Relaxed structures from a DFT study of cyclo[CCHCH2CHCHCH] adsorbed on Co(0001)

They can include metastable forms and reference structures, such as a clean host or a free molecule. Learned potentials proposed many of the starting structures, and made any amorphous part.

A slab (C6Co64H6, net moment 102.2 μB), relaxed in rev-vdW-DF2 with the first 32 atoms held:
76
Lattice="9.913 0 0 -4.9565 8.5849 0 0 0 22.5" pbc="T T F"
Co 0 1.431 6
Co 2.478 1.431 6
Co 4.957 1.431 6
Co 7.435 1.431 6
Co -1.239 3.577 6
Co 1.239 3.577 6
Co 3.717 3.577 6
Co 6.196 3.577 6
Co -2.478 5.723 6
Co 0 5.723 6
Co 2.478 5.723 6
Co 4.957 5.723 6
Co -3.717 7.87 6
Co -1.239 7.87 6
Co 1.239 7.87 6
Co 3.717 7.87 6
Co 1.239 0.715 8.001
Co 3.717 0.715 8.001
Co 6.196 0.715 8.001
Co 8.674 0.715 8.001
Co 0 2.862 8.001
Co 2.478 2.862 8.001
Co 4.957 2.862 8.001
Co 7.435 2.862 8.001
Co -1.239 5.008 8.001
Co 1.239 5.008 8.001
Co 3.717 5.008 8.001
Co 6.196 5.008 8.001
Co -2.478 7.154 8.001
Co 0 7.154 8.001
Co 2.478 7.154 8.001
Co 4.957 7.154 8.001
Co 0.009 1.434 10.034
Co 2.486 1.43 10.038
Co 4.958 1.441 10.048
Co 7.436 1.433 10.025
Co -1.233 3.589 10.027
Co 1.246 3.572 10.044
Co 3.732 3.569 10.044
Co 6.191 3.566 10.034
Co 2.476 5.724 10.027
Co 4.964 5.717 10.024
Co -3.711 7.868 10.033
Co -1.235 7.873 10.04
Co 1.239 7.867 10.035
Co 3.722 7.867 10.032
Co -2.462 5.702 10.059
Co -0.012 5.717 10.052
Co 3.688 5.022 11.948
Co 1.25 0.714 11.974
Co 3.726 0.725 11.986
Co 6.2 0.701 11.961
Co 8.68 0.693 11.951
Co 7.458 2.847 11.963
Co 0.02 2.853 11.988
Co 2.489 2.856 11.984
Co 1.256 5.016 11.966
Co 6.169 5.036 11.973
Co -2.474 7.16 11.965
Co 0.002 7.16 11.975
Co 2.475 7.158 11.977
Co 4.953 7.156 11.962
Co 4.926 2.866 12.115
Co -1.213 5.018 12.109
C 5.986 3.631 13.553
C 7.198 2.865 13.899
C -1.46 3.592 13.952
C 5.936 5.003 13.993
C -1.473 5.023 14.14
H -0.547 3.029 14.215
H 4.965 5.431 14.275
H 7.114 1.883 14.376
H -0.556 5.451 14.56
C -2.768 5.577 14.709
H -2.788 6.68 14.654
H -2.81 5.318 15.791

A slab (C6Co64H6, net moment 102.4 μB), relaxed in rev-vdW-DF2 with the first 32 atoms held:
76
Lattice="9.913 0 0 -4.9565 8.5849 0 0 0 22.5" pbc="T T F"
Co 0 1.431 6
Co 2.478 1.431 6
Co 4.957 1.431 6
Co 7.435 1.431 6
Co -1.239 3.577 6
Co 1.239 3.577 6
Co 3.717 3.577 6
Co 6.196 3.577 6
Co -2.478 5.723 6
Co 0 5.723 6
Co 2.478 5.723 6
Co 4.957 5.723 6
Co -3.717 7.87 6
Co -1.239 7.87 6
Co 1.239 7.87 6
Co 3.717 7.87 6
Co 1.239 0.715 8.001
Co 3.717 0.715 8.001
Co 6.196 0.715 8.001
Co 8.674 0.715 8.001
Co 0 2.862 8.001
Co 2.478 2.862 8.001
Co 4.957 2.862 8.001
Co 7.435 2.862 8.001
Co -1.239 5.008 8.001
Co 1.239 5.008 8.001
Co 3.717 5.008 8.001
Co 6.196 5.008 8.001
Co -2.478 7.154 8.001
Co 0 7.154 8.001
Co 2.478 7.154 8.001
Co 4.957 7.154 8.001
Co 0.001 1.427 10.021
Co 2.488 1.434 10.026
Co -1.238 3.577 10.033
Co 1.242 3.578 10.033
Co 3.724 3.575 10.036
Co 6.199 3.582 10.041
Co -2.476 5.722 10.039
Co 0.001 5.729 10.036
Co 2.486 5.729 10.028
Co 4.965 5.734 10.047
Co -3.723 7.861 10.046
Co -1.238 7.866 10.043
Co 1.243 7.884 10.032
Co 3.731 7.857 10.033
Co 4.976 1.425 10.056
Co 7.425 1.412 10.058
Co 1.274 0.731 11.948
Co 3.706 0.726 11.966
Co 8.711 0.745 11.965
Co 0.008 2.868 11.96
Co 2.486 2.868 11.977
Co 4.957 2.871 11.977
Co 7.434 2.87 11.967
Co -1.24 5.009 11.976
Co 1.24 4.992 11.954
Co 3.721 4.997 11.96
Co 6.196 5.019 11.988
Co -2.483 7.15 11.984
Co 2.466 7.145 11.97
Co -0.015 7.155 11.987
Co 6.177 0.732 12.116
Co 4.99 7.153 12.115
C 3.927 7.926 13.55
C 2.697 7.197 13.91
C 8.978 0.713 13.983
C 1.463 7.961 13.974
C 6.476 0.804 14.149
H 0.538 7.424 14.245
H 0.05 1.111 14.258
H 2.758 6.219 14.398
H 5.574 1.27 14.56
H 7.842 2.427 14.645
C 7.791 1.327 14.703
H 7.837 1.072 15.787

A slab (C6Co64H6, net moment 102 μB), relaxed in rev-vdW-DF2 with the first 32 atoms held:
76
Lattice="9.913 0 0 -4.9565 8.5849 0 0 0 22.5" pbc="T T F"
Co 0 1.431 6
Co 2.478 1.431 6
Co 4.957 1.431 6
Co 7.435 1.431 6
Co -1.239 3.577 6
Co 1.239 3.577 6
Co 3.717 3.577 6
Co 6.196 3.577 6
Co -2.478 5.723 6
Co 0 5.723 6
Co 2.478 5.723 6
Co 4.957 5.723 6
Co -3.717 7.87 6
Co -1.239 7.87 6
Co 1.239 7.87 6
Co 3.717 7.87 6
Co 1.239 0.715 8.001
Co 3.717 0.715 8.001
Co 6.196 0.715 8.001
Co 8.674 0.715 8.001
Co 0 2.862 8.001
Co 2.478 2.862 8.001
Co 4.957 2.862 8.001
Co 7.435 2.862 8.001
Co -1.239 5.008 8.001
Co 1.239 5.008 8.001
Co 3.717 5.008 8.001
Co 6.196 5.008 8.001
Co -2.478 7.154 8.001
Co 0 7.154 8.001
Co 2.478 7.154 8.001
Co 4.957 7.154 8.001
Co 0.001 1.43 10.035
Co 2.484 1.432 10.023
Co 4.965 1.445 10.035
Co 7.432 1.426 10.026
Co -1.235 3.577 10.038
Co 1.245 3.574 10.048
Co 3.727 3.566 10.044
Co -2.474 5.715 10.037
Co 0.003 5.721 10.034
Co 2.478 5.713 10.032
Co 4.961 5.72 10.031
Co -3.71 7.866 10.024
Co -1.219 7.863 10.049
Co 1.227 7.861 10.045
Co 3.723 7.866 10.025
Co 6.181 3.564 10.055
Co 1.219 0.706 11.95
Co 3.693 0.717 11.96
Co 6.245 0.694 11.977
Co 8.685 0.713 11.961
Co -0.002 2.866 11.983
Co 2.471 2.866 11.988
Co 7.443 2.864 11.959
Co -1.231 5.019 11.985
Co 1.237 5.014 11.983
Co 3.724 5.018 11.962
Co 6.199 5.008 11.973
Co -2.485 7.139 11.963
Co 2.51 7.124 11.955
Co 4.966 7.15 11.967
Co 4.972 2.879 12.112
Co 0.019 7.143 12.114
C 0.127 8.424 13.565
C 3.817 0.52 13.899
C 6.3 0.471 14.004
C 3.833 1.97 13.955
C 5.083 2.662 14.147
H 2.893 2.488 14.218
H 2.194 8.422 14.284
H -1.956 8.548 14.37
H 5.006 3.673 14.563
C 6.205 1.808 14.715
H 7.173 2.334 14.662
H 5.999 1.645 15.798

A slab (C6Co64H6, net moment 102.4 μB), relaxed in rev-vdW-DF2 with the first 32 atoms held:
76
Lattice="9.913 0 0 -4.9565 8.5849 0 0 0 22.5" pbc="T T F"
Co 0 1.431 6
Co 2.478 1.431 6
Co 4.957 1.431 6
Co 7.435 1.431 6
Co -1.239 3.577 6
Co 1.239 3.577 6
Co 3.717 3.577 6
Co 6.196 3.577 6
Co -2.478 5.723 6
Co 0 5.723 6
Co 2.478 5.723 6
Co 4.957 5.723 6
Co -3.717 7.87 6
Co -1.239 7.87 6
Co 1.239 7.87 6
Co 3.717 7.87 6
Co 1.239 0.715 8.001
Co 3.717 0.715 8.001
Co 6.196 0.715 8.001
Co 8.674 0.715 8.001
Co 0 2.862 8.001
Co 2.478 2.862 8.001
Co 4.957 2.862 8.001
Co 7.435 2.862 8.001
Co -1.239 5.008 8.001
Co 1.239 5.008 8.001
Co 3.717 5.008 8.001
Co 6.196 5.008 8.001
Co -2.478 7.154 8.001
Co 0 7.154 8.001
Co 2.478 7.154 8.001
Co 4.957 7.154 8.001
Co 0.004 1.433 10.022
Co 2.483 1.441 10.046
Co 4.959 1.43 10.039
Co 7.436 1.431 10.033
Co 1.256 3.573 10.034
Co 3.713 3.566 10.047
Co 6.193 3.573 10.041
Co -0.01 5.714 10.032
Co 2.478 5.715 10.028
Co 4.962 5.72 10.036
Co -3.715 7.86 10.026
Co -1.235 7.871 10.043
Co 1.235 7.867 10.036
Co 3.719 7.868 10.032
Co -1.226 3.596 10.06
Co -2.463 5.71 10.056
Co 1.244 0.679 11.949
Co 3.719 0.724 11.984
Co 6.195 0.717 11.976
Co 8.674 0.707 11.96
Co -0.007 2.818 11.968
Co 4.947 2.857 11.988
Co 7.428 2.86 11.967
Co 1.241 5.026 11.97
Co 3.729 5.012 11.96
Co 6.188 5.004 11.977
Co 4.955 7.146 11.977
Co -2.492 7.16 11.967
Co -0.006 7.17 11.986
Co 2.493 7.163 11.953
Co 2.495 2.834 12.114
Co -1.262 5.018 12.116
C 1.298 3.37 13.552
C 1.324 4.8 13.911
C 0.153 2.61 13.987
C 0.05 5.495 13.976
C -1.163 4.739 14.15
H 0.059 6.565 14.243
H 0.296 1.558 14.265
H 2.206 5.233 14.393
H 8.014 2.752 14.65
H -2.012 5.294 14.565
C -0.966 3.339 14.707
H -0.721 3.428 15.79

A slab (C6Co64H6, net moment 102.1 μB), relaxed in rev-vdW-DF2 with the first 32 atoms held:
76
Lattice="9.913 0 0 -4.9565 8.5849 0 0 0 22.5" pbc="T T F"
Co 0 1.431 6
Co 2.478 1.431 6
Co 4.957 1.431 6
Co 7.435 1.431 6
Co -1.239 3.577 6
Co 1.239 3.577 6
Co 3.717 3.577 6
Co 6.196 3.577 6
Co -2.478 5.723 6
Co 0 5.723 6
Co 2.478 5.723 6
Co 4.957 5.723 6
Co -3.717 7.87 6
Co -1.239 7.87 6
Co 1.239 7.87 6
Co 3.717 7.87 6
Co 1.239 0.715 8.001
Co 3.717 0.715 8.001
Co 6.196 0.715 8.001
Co 8.674 0.715 8.001
Co 0 2.862 8.001
Co 2.478 2.862 8.001
Co 4.957 2.862 8.001
Co 7.435 2.862 8.001
Co -1.239 5.008 8.001
Co 1.239 5.008 8.001
Co 3.717 5.008 8.001
Co 6.196 5.008 8.001
Co -2.478 7.154 8.001
Co 0 7.154 8.001
Co 2.478 7.154 8.001
Co 4.957 7.154 8.001
Co 0.004 1.427 10.035
Co 2.48 1.428 10.041
Co 4.964 1.423 10.028
Co 7.452 1.417 10.046
Co -1.228 3.575 10.031
Co 1.242 3.578 10.046
Co 3.721 3.572 10.036
Co 6.2 3.576 10.026
Co -2.474 5.723 10.031
Co 0.007 5.732 10.045
Co 2.478 5.721 10.024
Co 4.96 5.724 10.023
Co -3.707 7.873 10.039
Co 1.226 7.864 10.036
Co 3.717 7.883 10.047
Co -1.217 7.858 10.057
Co 1.23 0.714 11.989
Co 3.712 0.718 11.961
Co 6.192 0.766 11.978
Co -0.005 2.85 11.98
Co 2.476 2.857 11.983
Co 4.955 2.869 11.962
Co 7.448 2.898 11.956
Co -1.249 5.004 11.96
Co 1.237 4.996 11.988
Co 3.738 4.993 11.952
Co 6.197 5.013 11.968
Co 2.493 7.129 11.959
Co -2.477 7.152 11.975
Co 4.978 7.15 11.961
Co 8.678 0.727 12.115
Co -0.02 7.157 12.116
C 7.514 0.169 13.564
C 2.577 7.319 13.902
C 6.374 0.931 14.002
C 1.301 6.629 13.964
H 1.306 5.556 14.228
C 0.092 7.389 14.152
H 6.517 1.983 14.279
H 3.459 6.877 14.377
H -0.758 6.833 14.562
C 5.252 0.2 14.718
H 4.321 0.791 14.665
H 5.499 0.102 15.801
